Relaxed point defects in CsRbSi2Te4 (Fmm2)

Each is one defect in a periodic cell, named by the atoms that it adds and removes. Nearby atoms may have rearranged, and its site needn't be the most stable one. Unless it was free, the lattice is the bulk crystal's, which may come from another functional.

Rb in place of one Te atom (Cs6Rb7Si12Te23, charge -1), relaxed in r2SCAN:
48
Lattice="-7.2528 7.5393 0 7.2528 7.5393 0 -7.2528 0 -19.3101" pbc="T T T"
Rb -9.291 7.326 -18.578
Rb -5.079 7.326 -18.569
Si -13.226 7.458 -18.069
Si -1.155 7.495 -18.035
Te -7.26 4.664 -16.853
Te -7.13 9.568 -16.528
Cs -3.463 3.675 -16.188
Te -11.943 7.51 -16.001
Cs -3.688 11.141 -16.03
Te -2.393 7.404 -15.941
Si -7.257 5.961 -14.759
Si -7.363 8.306 -14.396
Te -5.084 5.847 -13.371
Te -9.578 9.08 -13.228
Te -8.859 5.131 -12.89
Rb -4.969 13.964 -12.572
Te -5.003 10.205 -12.542
Si -6.131 7.965 -12.181
Rb -2.207 7.999 -12.149
Si -8.49 7.438 -11.641
Te -0.169 5.477 -10.157
Cs -3.333 3.561 -9.95
Te -4.977 7.267 -9.771
Rb -7.321 4.679 -9.584
Te -9.877 7.173 -9.561
Cs -4.484 10.939 -9.08
Si -0.066 9.017 -8.234
Si -0.059 6.605 -7.986
Te 1.862 9.723 -6.599
Te 1.893 5.832 -6.469
Te -1.935 9.662 -6.522
Te -1.895 5.737 -6.432
Rb -5.053 7.542 -5.977
Rb -2.204 0.135 -5.853
Si -1.24 7.75 -4.978
Si 1.205 7.814 -5.012
Te 0.018 12.698 -3.965
Te 0.051 2.355 -3.911
Cs -3.513 3.931 -3.27
Cs -3.671 11.469 -3.264
Te 2.544 7.778 -2.967
Te -2.55 7.741 -2.922
Si 0.054 1.167 -1.763
Si 0.038 13.799 -1.781
Te -5.255 9.404 -0.253
Te -1.86 1.905 -0.23
Te -5.322 5.469 -0.228
Te -1.862 13.065 -0.214

Si in place of one Cs atom (Cs5Rb6Si13Te24, charge +1), relaxed in r2SCAN:
48
Lattice="-7.2528 7.5393 0 7.2528 7.5393 0 -7.2528 0 -19.3101" pbc="T T T"
Rb -9.068 7.478 -19.043
Rb -4.692 6.889 -18.53
Si -12.976 7.558 -17.993
Si -0.914 7.412 -17.838
Te -7.328 5.236 -16.701
Te -7.959 9.952 -16.681
Cs -3.414 10.956 -16.197
Te -11.51 7.364 -15.943
Te -2.081 7.32 -15.713
Si -10.512 9.831 -15.732
Si -7.486 6.372 -14.569
Si -7.544 8.819 -14.515
Te -9.568 9.651 -13.153
Te -5.683 9.729 -13.067
Te -9.41 5.624 -13.04
Te -5.562 5.766 -13.041
Rb 1.839 7.545 -12.304
Rb -2.382 7.605 -12.093
Si -8.774 7.595 -11.563
Si -6.316 7.708 -11.585
Te -0.111 5.144 -10.299
Te -0.089 9.945 -10.299
Cs -3.869 3.981 -9.619
Cs -3.668 11.441 -9.619
Te -10.043 7.729 -9.514
Te -5.078 7.77 -9.493
Si -0.022 8.766 -8.153
Si -0.055 6.308 -8.147
Te 1.831 5.545 -6.565
Te -1.988 5.606 -6.623
Te -1.926 9.536 -6.624
Te 1.895 9.467 -6.59
Rb -5.137 7.612 -5.846
Rb -2.154 15.069 -5.729
Si 1.17 7.525 -5.078
Si -1.279 7.561 -5.137
Te 0.157 12.714 -3.803
Te 0.115 2.374 -3.722
Cs -3.531 3.719 -3.277
Cs -3.502 11.359 -3.251
Te -2.66 7.556 -3.139
Te 2.426 7.545 -2.979
Si 0.214 1.188 -1.594
Si 0.28 13.818 -1.634
Te -4.976 5.598 -0.126
Te 5.51 9.303 -0.047
Te -5.148 9.607 -0.036
Te -1.477 12.934 -0.003

Si in place of one Cs atom (Cs5Rb6Si13Te24, charge -1), relaxed in r2SCAN:
48
Lattice="-7.2528 7.5393 0 7.2528 7.5393 0 -7.2528 0 -19.3101" pbc="T T T"
Te -8.663 13.019 -19.097
Rb -9.007 7.499 -18.976
Te -4.441 2.81 -18.672
Si -13.077 8.206 -18.685
Rb -4.646 6.753 -18.082
Si -0.854 7.75 -17.921
Te -7.518 5.081 -16.593
Te -7.878 9.929 -16.616
Te -11.694 7.594 -16.277
Cs -3.86 11.221 -16.343
Si -10.746 9.989 -16.188
Te -1.867 7.746 -15.702
Si -7.558 6.281 -14.486
Si -7.669 8.726 -14.462
Te -5.701 9.574 -13.069
Te -5.551 5.639 -13.028
Te -9.399 5.52 -12.879
Te -9.565 9.462 -12.931
Rb 1.832 7.477 -12.665
Rb -2.399 7.527 -12.171
Si -6.283 7.573 -11.533
Si -8.732 7.547 -11.44
Te -0.042 5.112 -10.334
Te -0.032 9.826 -10.334
Cs -3.78 3.832 -9.706
Cs -3.649 11.351 -9.662
Te -4.949 7.648 -9.481
Te -9.978 7.585 -9.349
Si 0.004 6.24 -8.164
Si 0.01 8.691 -8.167
Te -1.934 5.527 -6.65
Te -1.912 9.456 -6.659
Te 1.878 5.479 -6.564
Te 1.917 9.414 -6.59
Rb -5.159 7.47 -5.793
Rb -2.135 15.043 -5.636
Si -1.261 7.495 -5.159
Si 1.179 7.46 -5.097
Te -0.032 12.515 -3.842
Te 0.217 2.296 -3.659
Cs -3.548 3.657 -3.267
Te -2.6 7.421 -3.129
Te 2.384 7.499 -2.974
Cs -3.558 11.29 -2.983
Si 0.072 13.797 -1.743
Si 0.121 1.088 -1.488
Te -4.957 6.018 -0.46
Te 5.309 9.459 -0.157

Si in place of one Cs atom (Cs5Rb6Si13Te24, charge -3), relaxed in r2SCAN:
48
Lattice="-7.2528 7.5393 0 7.2528 7.5393 0 -7.2528 0 -19.3101" pbc="T T T"
Te -8.767 12.978 -19.198
Si -13.283 8.155 -18.688
Rb -9.288 7.765 -18.506
Te -4.726 2.758 -18.383
Rb -4.805 6.771 -18.194
Si -1.054 7.708 -17.997
Te -6.71 9.549 -16.863
Te -7.553 5.115 -16.591
Te -12.162 7.23 -16.212
Te -2.069 7.565 -15.801
Cs -3.585 11.165 -15.774
Si -4.676 2.195 -15.668
Si -7.483 8.766 -14.65
Si -7.515 6.342 -14.48
Te -9.76 9.96 -14.236
Te -5.445 5.643 -13.107
Te -9.309 5.623 -12.824
Te -5.816 9.572 -12.828
Rb 2.23 7.683 -12.475
Rb -2.34 7.582 -12.251
Si -6.267 7.423 -11.401
Si -8.676 7.79 -11.419
Te 0.069 5.234 -10.333
Te 0.01 9.896 -10.283
Cs -3.451 3.524 -10.183
Cs -3.615 11.295 -9.744
Te -4.659 7.444 -9.485
Te -9.846 7.367 -9.216
Si 0.048 6.31 -8.14
Si 0.056 8.757 -8.124
Te 1.923 5.513 -6.563
Te -1.887 5.573 -6.622
Te -1.859 9.499 -6.584
Te 1.973 9.474 -6.564
Rb -5.09 7.476 -5.784
Rb -9.376 7.533 -5.683
Si -1.178 7.524 -5.112
Si 1.258 7.497 -5.097
Te -0.1 12.52 -3.899
Te 0.17 2.329 -3.686
Cs -3.579 3.719 -3.281
Te -2.463 7.437 -3.04
Te 2.495 7.535 -2.992
Cs -3.618 11.245 -2.761
Si -0.028 13.825 -1.802
Si -0.013 1.111 -1.511
Te -5.02 6.1 -0.596
Te 5.13 9.439 -0.236

Si in place of one Cs atom (Cs5Rb6Si13Te24, charge -2, atomic moments summing to 0.5 μB), loosely relaxed in r2SCAN:
48
Lattice="-7.2528 7.5393 0 7.2528 7.5393 0 -7.2528 0 -19.3101" pbc="T T T"
Te -8.714 12.896 -19.268
Rb -8.991 7.582 -18.974
Te -4.252 2.946 -18.669
Si -12.996 8.243 -18.612
Rb -4.519 6.629 -17.921
Si -0.772 7.579 -17.895
Te -7.53 5.093 -16.591
Te -7.836 9.962 -16.583
Cs -3.844 11.188 -16.437
Te -11.577 7.578 -16.225
Si -10.694 10.01 -16.206
Te -1.834 7.703 -15.655
Si -7.602 6.299 -14.492
Si -7.683 8.74 -14.447
Te -5.602 5.641 -13.027
Te -5.718 9.564 -13.036
Te -9.446 5.538 -12.88
Te -9.61 9.484 -12.942
Rb 1.735 7.51 -12.769
Rb -2.473 7.532 -12.191
Si -6.328 7.566 -11.514
Si -8.779 7.566 -11.438
Te -0.084 5.142 -10.364
Te -0.087 9.846 -10.353
Cs -3.794 3.81 -9.735
Cs -3.716 11.335 -9.694
Te -4.991 7.618 -9.455
Te -10.019 7.568 -9.335
Si -0.028 6.269 -8.191
Si -0.03 8.72 -8.181
Te -1.957 5.533 -6.676
Te -1.964 9.462 -6.669
Te 1.867 5.511 -6.612
Te 1.879 9.462 -6.613
Rb -5.16 7.477 -5.753
Rb 5.117 7.521 -5.61
Si -1.265 7.497 -5.185
Si 1.173 7.486 -5.133
Te 0.031 12.559 -3.869
Te 0.154 2.309 -3.687
Te -2.59 7.417 -3.152
Cs -3.544 3.636 -3.131
Te 2.379 7.487 -3.015
Cs -3.551 11.27 -2.952
Si 0.134 13.818 -1.728
Si 0.218 1.11 -1.467
Te -4.922 6 -0.418
Te 5.359 9.338 -0.115

Si in place of one Rb atom (Cs6Rb5Si13Te24, charge +1), relaxed in r2SCAN:
48
Lattice="-7.2528 7.5393 0 7.2528 7.5393 0 -7.2528 0 -19.3101" pbc="T T T"
Rb -5.208 7.536 -18.959
Si -13.027 7.538 -18.077
Si -1.006 7.542 -17.957
Si -9.407 7.529 -17.751
Te -7.856 5.529 -16.816
Te -7.857 9.535 -16.826
Cs -3.897 3.969 -16.281
Cs -3.901 11.107 -16.281
Te -11.503 7.534 -16.054
Te -2.342 7.538 -15.901
Si -7.577 6.335 -14.469
Si -7.576 8.751 -14.476
Te -5.557 5.569 -13.14
Te -5.555 9.515 -13.148
Te -9.425 9.536 -12.956
Te -9.429 5.562 -12.946
Rb -2.241 7.545 -12.182
Rb 2.008 7.549 -12.143
Si -6.201 7.547 -11.603
Si -8.656 7.552 -11.488
Te -0.038 5.141 -10.276
Te -0.035 9.95 -10.27
Cs -3.666 3.811 -9.552
Te -4.871 7.551 -9.578
Cs -3.657 11.294 -9.561
Te -9.876 7.558 -9.405
Si 0.036 6.314 -8.122
Si 0.036 8.771 -8.119
Te 1.962 5.572 -6.598
Te 1.964 9.506 -6.595
Te -1.847 5.587 -6.549
Te -1.848 9.498 -6.548
Rb -9.25 7.538 -5.791
Rb -4.952 7.547 -5.757
Si 1.308 7.538 -5.106
Si -1.139 7.542 -5.023
Te 0.192 2.398 -3.838
Te 0.191 12.688 -3.841
Cs -3.393 3.8 -3.272
Cs -3.386 11.274 -3.255
Te 2.737 7.535 -3.125
Te -2.29 7.539 -2.894
Si 0.189 1.232 -1.703
Si 0.187 13.851 -1.704
Te -5.108 5.573 -0.198
Te -5.107 9.506 -0.193
Te -1.701 1.963 -0.108
Te -1.701 13.121 -0.107

Si in place of one Rb atom (Cs6Rb5Si13Te24, charge -1), loosely relaxed in r2SCAN:
48
Lattice="-7.2528 7.5393 0 7.2528 7.5393 0 -7.2528 0 -19.3101" pbc="T T T"
Rb -5.598 7.993 -18.951
Si -13.178 7.133 -18.055
Si -1.104 7.427 -17.996
Te -7.89 5.665 -16.955
Si -9.632 7.751 -17.033
Te -7.245 10.29 -16.66
Cs -3.709 3.715 -16.379
Te -11.987 7.081 -15.858
Te -2.396 7.3 -15.935
Cs -3.612 10.869 -15.848
Si -8.34 8.649 -15.203
Si -7.474 6.536 -14.624
Te -5.361 5.912 -13.351
Te -9.357 9.653 -13.051
Te -9.181 5.631 -12.965
Te -5.259 9.923 -12.691
Rb 2.152 7.525 -12.135
Rb -2.266 7.665 -12.139
Si -6.028 7.838 -11.66
Si -8.466 7.705 -11.611
Te 0.012 9.934 -10.251
Te 0.016 5.18 -10.25
Cs -3.603 3.771 -9.777
Cs -3.645 11.199 -9.568
Te -4.93 7.339 -9.507
Te -9.716 7.629 -9.504
Si 0.086 6.34 -8.108
Si 0.075 8.792 -8.095
Te 2.051 5.636 -6.597
Te 2.011 9.571 -6.588
Te -1.768 5.567 -6.512
Te -1.822 9.492 -6.514
Rb -9.215 7.564 -5.89
Rb -4.9 7.451 -5.787
Si 1.38 7.589 -5.101
Si -1.065 7.541 -5.019
Te 0.131 12.631 -3.916
Te 0.264 2.239 -3.772
Cs -3.318 3.828 -3.188
Cs -3.44 11.243 -3.238
Te 2.775 7.528 -3.094
Te -2.217 7.539 -2.884
Si 0.014 13.701 -1.72
Si 0.289 1.056 -1.621
Te 5.19 5.69 -0.281
Te -4.85 8.924 -0.199
Te 1.755 12.617 -0.158
Te -1.467 2.027 -0.015

Si in place of one Rb atom (Cs6Rb5Si13Te24, charge -2, atomic moments summing to 0.4 μB), relaxed in r2SCAN:
48
Lattice="-7.2528 7.5393 0 7.2528 7.5393 0 -7.2528 0 -19.3101" pbc="T T T"
Rb -5.462 7.912 -18.866
Si -13.248 7.369 -17.97
Si -1.165 7.396 -18.015
Si -9.521 7.554 -17.051
Te -7.604 5.403 -16.798
Te -7.185 10.27 -16.626
Cs -3.754 3.716 -16.416
Te -2.431 7.317 -15.921
Cs -3.534 10.958 -15.904
Te -11.843 7.125 -15.84
Si -8.272 8.561 -15.239
Si -7.379 6.481 -14.565
Te -5.308 5.877 -13.19
Te -9.305 9.591 -13.09
Te -9.128 5.603 -12.902
Te -5.193 9.913 -12.686
Rb 2.202 7.493 -12.176
Rb -2.239 7.654 -12.207
Si -8.424 7.701 -11.586
Si -5.983 7.857 -11.598
Te 0.029 5.173 -10.303
Te 0.011 9.93 -10.311
Cs -3.633 3.82 -9.814
Cs -3.609 11.262 -9.612
Te -9.708 7.679 -9.489
Te -4.883 7.413 -9.426
Si 0.064 6.338 -8.16
Si 0.062 8.789 -8.149
Te 2.028 5.634 -6.655
Te -1.783 5.558 -6.56
Te -1.833 9.492 -6.57
Te 1.988 9.579 -6.645
Rb -9.228 7.545 -5.859
Rb -4.926 7.455 -5.732
Si 1.356 7.592 -5.152
Si -1.085 7.536 -5.068
Te 0.128 12.636 -3.881
Te 0.148 2.239 -3.774
Cs -3.481 11.206 -3.32
Cs -3.393 3.816 -3.081
Te 2.715 7.499 -3.126
Te -2.229 7.559 -2.932
Si -0.081 13.724 -1.672
Si 0.158 1.088 -1.592
Te 5.035 5.615 -0.375
Te -4.955 9.135 -0.256
Te 1.705 12.809 -0.068
Te -1.664 2.007 -0.029

Si in place of one Te atom (Cs6Rb6Si13Te23, charge +2), relaxed in r2SCAN:
48
Lattice="-7.2528 7.5393 0 7.2528 7.5393 0 -7.2528 0 -19.3101" pbc="T T T"
Rb -5.116 7.682 -18.82
Rb -9.386 7.526 -18.542
Si -13.344 7.443 -17.892
Si -1.293 7.503 -17.899
Te -7.088 10.132 -16.66
Te -7.033 5.428 -16.533
Cs -3.713 3.628 -16.231
Cs -3.167 11.238 -16.087
Te -11.995 7.369 -15.82
Te -2.611 7.437 -15.847
Si -6.965 9.027 -14.489
Si -6.881 6.587 -14.403
Rb -0.172 5.375 -14.227
Te -4.818 6.013 -12.974
Te -5.019 9.944 -13.031
Te -8.872 9.732 -12.91
Te -8.688 5.856 -12.723
Rb -4.734 0.333 -12.156
Si -5.533 7.969 -11.539
Si -8.009 7.89 -11.354
Te -0.608 5.898 -10.382
Si -1.665 8.341 -10.385
Cs -3.894 4.023 -9.67
Cs -3.358 11.801 -9.619
Te -4.165 7.975 -9.417
Te -9.353 7.998 -9.312
Si -0.783 8.431 -8.102
Si -0.531 6.097 -7.849
Te 1.481 9.177 -7.207
Te 1.498 5.238 -6.611
Te -2.423 5.38 -6.357
Te -2.282 9.462 -6.336
Rb -5.325 7.606 -5.595
Rb 5.011 7.644 -5.647
Si 0.952 7.417 -5.334
Si -1.485 7.429 -4.997
Te -0.108 12.678 -3.802
Te -0.066 2.453 -3.708
Te 2.283 7.6 -3.314
Cs -3.713 11.325 -3.07
Cs -3.754 3.743 -3.041
Te -2.596 7.461 -2.852
Si -0.014 1.206 -1.612
Si -0.051 13.829 -1.644
Te -1.889 1.975 -0.052
Te 5.257 5.595 -0.127
Te 1.817 13.023 -0.062
Te -5.349 9.411 -0.033

Si in place of one Te atom (Cs6Rb6Si13Te23, charge -2), loosely relaxed in r2SCAN:
48
Lattice="-7.2528 7.5393 0 7.2528 7.5393 0 -7.2528 0 -19.3101" pbc="T T T"
Rb -5.113 7.529 -18.784
Rb -9.404 7.508 -18.7
Si -1.205 7.553 -17.987
Si -13.259 7.543 -17.942
Te -7.26 5.176 -16.756
Te -7.32 9.875 -16.759
Cs -3.647 11.289 -16.064
Cs -3.665 3.728 -16.02
Te -2.54 7.502 -15.944
Te -12.018 7.505 -15.844
Si -7.293 6.307 -14.563
Si -7.358 8.754 -14.556
Te -5.318 5.637 -13.07
Te -5.434 9.56 -13.078
Te -9.137 5.487 -13.025
Te -9.257 9.409 -12.986
Rb -2.22 7.554 -12.143
Rb 2.14 7.469 -12.044
Si -6.164 7.592 -11.584
Si -8.608 7.456 -11.348
Te -0.078 4.996 -10.303
Te -0.078 9.839 -10.273
Cs -3.873 3.951 -9.611
Te -4.868 7.697 -9.492
Cs -3.551 11.498 -9.489
Te 3.547 7.921 -8.689
Si 0.064 6.243 -8.177
Si 0.319 8.687 -8.094
Si 2.193 9.147 -6.814
Te -2 5.722 -6.676
Te 1.704 5.175 -6.451
Te -1.591 9.631 -6.496
Rb -4.908 7.814 -5.843
Rb -9.314 7.569 -5.598
Si 1.378 7.447 -5.302
Si -1.053 7.544 -5.122
Te 0.173 12.801 -3.884
Te 0.161 2.485 -3.794
Cs -3.576 3.684 -3.62
Cs -3.4 11.269 -3.308
Te 2.544 7.454 -3.096
Te -2.369 7.466 -3.032
Si 0.077 1.285 -1.671
Si 0.091 13.912 -1.71
Te -1.877 1.99 -0.16
Te -1.841 13.14 -0.2
Te -5.288 5.598 -0.145
Te -5.295 9.54 -0.079

Si in place of one Te atom (Cs6Rb6Si13Te23, charge +1, atomic moments summing to 0.4 μB), loosely relaxed in r2SCAN:
48
Lattice="-7.2528 7.5393 0 7.2528 7.5393 0 -7.2528 0 -19.3101" pbc="T T T"
Rb -5.169 7.659 -18.729
Rb -9.449 7.551 -18.567
Si -13.378 7.43 -17.904
Si -1.327 7.465 -17.922
Te -7.23 10.151 -16.662
Te -7.199 5.382 -16.58
Cs -3.814 3.676 -16.186
Cs -3.307 11.23 -16.056
Te -12.096 7.333 -15.792
Te -2.612 7.395 -15.846
Si -7.177 8.977 -14.513
Si -7.159 6.535 -14.429
Rb -0.206 5.371 -14.137
Te -5.236 9.801 -13.051
Te -5.157 5.882 -12.977
Te -9.092 9.773 -12.977
Te -9.07 5.866 -12.847
Rb -5.065 0.628 -12.142
Si -5.727 7.864 -11.467
Si -8.241 7.86 -11.449
Si -1.227 8.297 -10.369
Te -0.207 5.775 -10.267
Cs -3.654 4.074 -9.68
Cs -3.464 11.746 -9.713
Te -3.835 7.92 -9.637
Te -9.573 7.953 -9.39
Si -0.427 8.529 -8.08
Si -0.207 6.2 -7.782
Te 1.725 9.362 -6.849
Te 1.791 5.387 -6.457
Te -2.133 5.411 -6.357
Te -2.085 9.477 -6.39
Rb -5.197 7.6 -5.802
Rb 4.999 7.613 -5.683
Si 1.117 7.518 -5.136
Si -1.34 7.49 -4.972
Te -0.046 2.387 -3.754
Te -0.081 12.707 -3.85
Cs -3.723 3.774 -3.135
Te 2.423 7.577 -3.088
Cs -3.705 11.3 -3.106
Te -2.589 7.485 -2.897
Si -0.068 13.814 -1.668
Si -0.048 1.186 -1.627
Te 5.243 5.545 -0.15
Te 5.308 9.483 -0.07
Te 1.807 13.018 -0.084
Te -5.385 9.409 -0.046

Si in place of one Te atom (Cs6Rb6Si13Te23, charge -1, atomic moments summing to 0.5 μB), loosely relaxed in r2SCAN:
48
Lattice="-7.2528 7.5393 0 7.2528 7.5393 0 -7.2528 0 -19.3101" pbc="T T T"
Rb -5.105 7.525 -18.751
Rb -9.38 7.515 -18.685
Si -1.185 7.568 -17.976
Si -13.238 7.549 -17.936
Te -7.298 9.895 -16.71
Te -7.303 5.193 -16.648
Cs -3.672 3.77 -16.01
Cs -3.656 11.309 -16.015
Te -11.976 7.529 -15.853
Te -2.532 7.535 -15.942
Si -7.346 6.349 -14.476
Si -7.359 8.794 -14.509
Te -5.408 5.632 -12.975
Te -9.25 9.533 -12.963
Te -5.421 9.563 -13.02
Te -9.2 5.617 -12.876
Rb -2.236 7.519 -12.222
Rb 2.104 7.45 -12.146
Si -6.164 7.617 -11.505
Si -8.62 7.629 -11.288
Te -0.141 4.992 -10.37
Te -0.055 9.825 -10.379
Cs -3.617 11.272 -9.679
Cs -3.839 3.851 -9.632
Te -4.841 7.6 -9.431
Te 3.547 7.536 -8.645
Si -0.05 6.238 -8.259
Si 0.246 8.669 -8.202
Si 2.177 9.098 -6.955
Te 1.757 5.257 -6.66
Te -1.985 5.673 -6.639
Te -1.552 9.615 -6.566
Rb -4.9 7.756 -5.796
Rb -1.983 0.129 -5.533
Si 1.395 7.475 -5.355
Si -1.027 7.547 -5.156
Te 0.164 12.799 -3.878
Te 0.175 2.515 -3.784
Cs -3.582 3.706 -3.469
Cs -3.409 11.281 -3.273
Te 2.556 7.443 -3.165
Te -2.31 7.514 -3.061
Si 0.101 1.296 -1.665
Si 0.102 13.917 -1.702
Te -1.846 2.006 -0.153
Te -1.831 13.159 -0.189
Te -5.276 5.601 -0.141
Te -5.264 9.534 -0.082

Te in place of one Cs atom (Cs5Rb6Si12Te25, charge +1), loosely relaxed in r2SCAN:
48
Lattice="-7.2528 7.5393 0 7.2528 7.5393 0 -7.2528 0 -19.3101" pbc="T T T"
Rb -5.333 6.911 -18.939
Rb -9.759 8.996 -18.94
Si -1.404 7.346 -17.952
Si -13.517 8.014 -17.976
Te -7.017 9.561 -16.771
Te -6.81 4.771 -16.447
Te -4.217 3.832 -16.168
Cs -3.499 10.885 -16.166
Te -2.772 6.895 -15.929
Te -12.181 8.506 -15.886
Si -7.097 8.584 -14.545
Si -6.972 6.152 -14.314
Te -9.128 9.275 -13.179
Te -8.99 5.345 -13.028
Te -5.321 9.465 -12.933
Te -5.088 5.511 -12.811
Rb 2.155 7.529 -12.16
Rb -2.115 7.62 -12.139
Si -8.434 7.419 -11.561
Si -5.982 7.486 -11.423
Te -0.032 5.179 -10.271
Te 0.013 9.979 -10.246
Cs -3.576 3.711 -9.582
Cs -3.692 11.252 -9.603
Te -9.783 7.456 -9.54
Te -4.735 7.499 -9.337
Si -0.054 6.344 -8.12
Si 0.016 8.799 -8.106
Te 1.845 5.541 -6.588
Te 1.961 9.478 -6.583
Te -1.961 5.658 -6.547
Te -1.851 9.591 -6.522
Rb -2.132 14.966 -5.892
Rb -5.098 7.644 -5.715
Si 1.237 7.531 -5.102
Si -1.207 7.595 -5.057
Te -0.216 2.38 -3.887
Te 0.108 12.766 -3.774
Cs -3.686 11.354 -3.383
Cs -3.675 3.828 -3.207
Te 2.597 7.57 -3.08
Te -2.481 7.555 -2.969
Si -0.357 1.255 -1.732
Si 0.113 13.948 -1.644
Te 1.216 2.504 -0.167
Te 4.826 9.123 -0.184
Te -1.57 12.834 -0.101
Te -5.095 6.209 -0.034

Te in place of one Cs atom (Cs5Rb6Si12Te25, charge -1), relaxed in r2SCAN:
48
Lattice="-7.2528 7.5393 0 7.2528 7.5393 0 -7.2528 0 -19.3101" pbc="T T T"
Rb -9.488 8.583 -18.591
Rb -5.001 6.418 -18.544
Si -1.15 7.121 -17.97
Si -13.312 7.852 -17.952
Te -6.592 9.5 -16.844
Te -7.785 5.204 -16.697
Te -3.449 3.884 -16.226
Te -2.365 6.526 -15.874
Te -12.064 8.368 -15.899
Cs -4.085 12.027 -15.892
Si -7.323 6.265 -14.568
Si -7.137 8.682 -14.624
Te -9.166 9.513 -13.24
Te -5.295 5.569 -13.126
Te -5.314 9.491 -12.994
Te -9.154 5.577 -12.891
Rb -2.194 7.579 -12.273
Rb 2.211 7.643 -12.241
Si -6.028 7.495 -11.57
Si -8.454 7.654 -11.587
Te 0.004 5.215 -10.298
Te -0.006 9.924 -10.253
Cs -3.632 3.826 -9.825
Cs -3.628 11.349 -9.691
Te -4.727 7.513 -9.487
Te -9.75 7.703 -9.5
Si -0.029 6.32 -8.119
Si 0.024 8.769 -8.1
Te 1.858 5.509 -6.566
Te -1.96 5.616 -6.585
Te 1.962 9.444 -6.563
Te -1.867 9.553 -6.544
Rb -5.104 7.642 -5.822
Rb -2.17 14.939 -5.828
Si 1.22 7.495 -5.069
Si -1.228 7.552 -5.073
Te -0.217 2.305 -3.818
Te 0.18 12.72 -3.838
Cs -3.65 11.281 -3.201
Cs -3.646 3.724 -2.987
Te -2.515 7.509 -3
Te 2.489 7.498 -2.985
Si 0.218 13.861 -1.662
Si -0.25 1.166 -1.638
Te -4.923 6.096 -0.162
Te 1.399 2.363 -0.116
Te 4.936 8.925 -0.072
Te -1.388 12.618 -0.126

Te in place of one Cs atom (Cs5Rb6Si12Te25, charge -3), loosely relaxed in r2SCAN:
48
Lattice="-7.2528 7.5393 0 7.2528 7.5393 0 -7.2528 0 -19.3101" pbc="T T T"
Te -5.689 2.635 -18.766
Rb -5.067 7.024 -18.491
Si -1.336 7.591 -18.01
Si -13.46 7.811 -17.902
Rb -9.858 8.563 -17.879
Te -7.886 5.634 -16.929
Te -6.988 10.021 -16.58
Te -4.28 3.917 -16.451
Cs -3.631 11.367 -16.062
Te -2.558 7.721 -15.933
Te -12.606 7.243 -15.697
Si -7.288 6.337 -14.694
Si -7.087 8.751 -14.526
Te -5.2 5.244 -13.652
Te -9.072 5.54 -12.981
Te -5.129 9.263 -12.944
Te -9 9.483 -12.937
Rb -2.014 7.089 -12.53
Rb 2.401 7.598 -12.269
Si -5.844 7.122 -11.71
Si -8.253 7.459 -11.505
Te 0.072 9.788 -10.372
Te 0.164 5.078 -10.267
Cs -3.429 3.504 -9.796
Cs -3.538 11.085 -9.796
Te -4.524 7.168 -9.599
Te -9.558 7.343 -9.404
Si 0.062 8.718 -8.178
Si 0.076 6.27 -8.134
Te -1.867 5.567 -6.612
Te 1.97 5.552 -6.57
Te -1.848 9.501 -6.645
Te 1.964 9.473 -6.625
Rb -5.115 7.565 -5.85
Rb -2.137 15.044 -5.677
Si -1.193 7.546 -5.122
Si 1.255 7.527 -5.099
Te -0.062 2.401 -3.894
Te 0.024 12.705 -3.812
Cs -3.634 3.842 -3.108
Te -2.486 7.545 -3.06
Te 2.497 7.609 -3.008
Cs -3.769 11.275 -2.836
Si -0.032 14.024 -1.691
Si -0.004 1.366 -1.591
Te -5.146 6.146 -0.285
Te 5.033 9.366 -0.314
Te -1.728 12.967 -0.049

Te in place of one Cs atom (Cs5Rb6Si12Te25, charge -2, atomic moments summing to 0.5 μB), loosely relaxed in r2SCAN:
48
Lattice="-7.2528 7.5393 0 7.2528 7.5393 0 -7.2528 0 -19.3101" pbc="T T T"
Rb -9.566 8.717 -18.565
Rb -4.914 6.329 -18.424
Si -13.323 7.789 -17.955
Si -1.158 7.246 -17.893
Te -6.583 9.417 -16.84
Te -7.768 5.136 -16.648
Te -3.455 3.792 -16.063
Cs -4.143 12.057 -16.039
Te -12.111 8.301 -15.882
Te -2.241 6.441 -15.797
Si -7.155 8.646 -14.613
Si -7.337 6.228 -14.534
Te -9.186 9.516 -13.26
Te -5.31 5.545 -13.077
Te -5.339 9.487 -12.986
Te -9.184 5.572 -12.867
Rb -2.209 7.601 -12.312
Rb 2.202 7.664 -12.272
Si -6.047 7.489 -11.552
Si -8.47 7.662 -11.579
Te -0.007 5.245 -10.323
Te -0.003 9.938 -10.26
Cs -3.634 3.842 -9.804
Cs -3.635 11.363 -9.712
Te -4.736 7.538 -9.468
Te -9.767 7.718 -9.483
Si -0.017 6.331 -8.129
Si 0.018 8.778 -8.107
Te 1.881 5.507 -6.604
Te -1.945 5.633 -6.595
Te 1.957 9.446 -6.577
Te -1.89 9.569 -6.586
Rb -5.092 7.622 -5.787
Rb -2.16 14.952 -5.804
Si 1.225 7.486 -5.08
Si -1.217 7.579 -5.084
Te -0.15 2.293 -3.843
Te 0.152 12.724 -3.846
Cs -3.616 3.735 -3.111
Cs -3.624 11.293 -3.106
Te -2.499 7.495 -3.012
Te 2.502 7.534 -3.003
Si 0.25 13.872 -1.655
Si -0.268 1.161 -1.643
Te -4.804 6.111 -0.316
Te 4.825 8.936 -0.277
Te 1.355 2.361 -0.087
Te -1.349 12.69 -0.072
